Relaxed structures: Fm-3m Au(111) on R-3m Ba3Nb2O8(0001)

4 cells of Au(111) on 1 of Ba3Nb2O8(0001), with [01-1] along [1-210]; the film is strained by +3.3% and +3.3% in the plane and −4.2% along its normal. The learned potential PET-MAD placed the film on the substrate, for up to three pairs of terminations. DFT then relaxed up to 6 Å on each side of the interface, with the rest of the substrate held and the rest of the film rigid, and the same atoms of each slab alone.

The interface (Au20Ba9Nb6O24), relaxed in r2SCAN+rVV10:
59
Lattice="6.0061 0 0 -3.003 5.2014 0 0 0 46.08" pbc="T T F"
Ba 3 5.2 7.099
O 2.592 0.048 7.676
O 4.671 2.223 7.69
O 1.748 2.94 7.7
Nb 3.003 1.732 8.31
O -2.994 5.19 9.533
Ba -0.007 3.478 9.749
O 3.01 1.703 10.157
Nb 0 0 11.379
O 0 1.741 11.994
O -1.495 4.331 11.994
O 1.495 4.331 11.994
Ba 3.003 1.734 12.69
Ba 0 3.468 14.085
O 1.508 0.871 14.781
O 4.498 0.871 14.781
O 3.003 3.46 14.781
Nb 0 0 15.406
O 0 3.468 16.646
Ba 3.003 1.734 16.946
O 0 0 17.246
Nb 0 3.468 18.485
O 3.003 0.007 19.11
O 1.508 2.597 19.11
O 4.498 2.597 19.11
Ba 0 0 19.807
Ba 3.003 1.734 21.201
O 0 1.726 21.898
O -1.508 4.338 21.898
O 1.508 4.338 21.898
Nb -0.004 3.466 22.505
O 2.978 2.075 23.816
Ba 3.077 5.015 24.145
O -0.13 3.611 24.339
Nb 3.034 1.705 25.634
O 4.335 0.484 26.111
O 1.382 1.098 26.183
O 3.354 3.305 26.504
Ba 0.07 3.415 26.753
Au 3.03 2.855 29.615
Au 1.518 0.246 29.669
Au 4.509 0.234 29.668
Au 0.019 2.78 29.846
Au -0.007 1.055 32.016
Au 2.997 1.113 31.958
Au -1.526 3.708 31.988
Au 1.526 3.708 31.991
Au 1.501 1.957 34.245
Au 4.504 1.957 34.245
Au -0.001 4.558 34.245
Au 3.002 4.558 34.245
Au 1.503 0.222 36.511
Au 4.506 0.222 36.511
Au 0.001 2.823 36.511
Au 3.004 2.823 36.511
Au 0.001 1.09 38.822
Au 3.004 1.09 38.822
Au -1.501 3.691 38.822
Au 1.502 3.691 38.822

The strained slab of Fm-3m Au(111) alone (Au20), relaxed in r2SCAN+rVV10:
20
Lattice="6.0061 0 0 -3.003 5.2014 0 0 0 22.4" pbc="T T F"
Au 1.492 0.19 6.659
Au 4.494 0.186 6.658
Au -0.013 2.787 6.659
Au 2.992 2.791 6.659
Au -0.021 1.059 8.942
Au 2.984 1.06 8.942
Au -1.522 3.662 8.942
Au 1.48 3.659 8.942
Au 1.484 1.924 11.199
Au 4.487 1.924 11.199
Au -0.018 4.525 11.199
Au 2.985 4.525 11.199
Au 1.486 0.189 13.465
Au 4.489 0.189 13.465
Au -0.015 2.789 13.465
Au 2.988 2.789 13.465
Au -0.016 1.057 15.775
Au 2.987 1.057 15.775
Au -1.518 3.658 15.775
Au 1.486 3.658 15.775
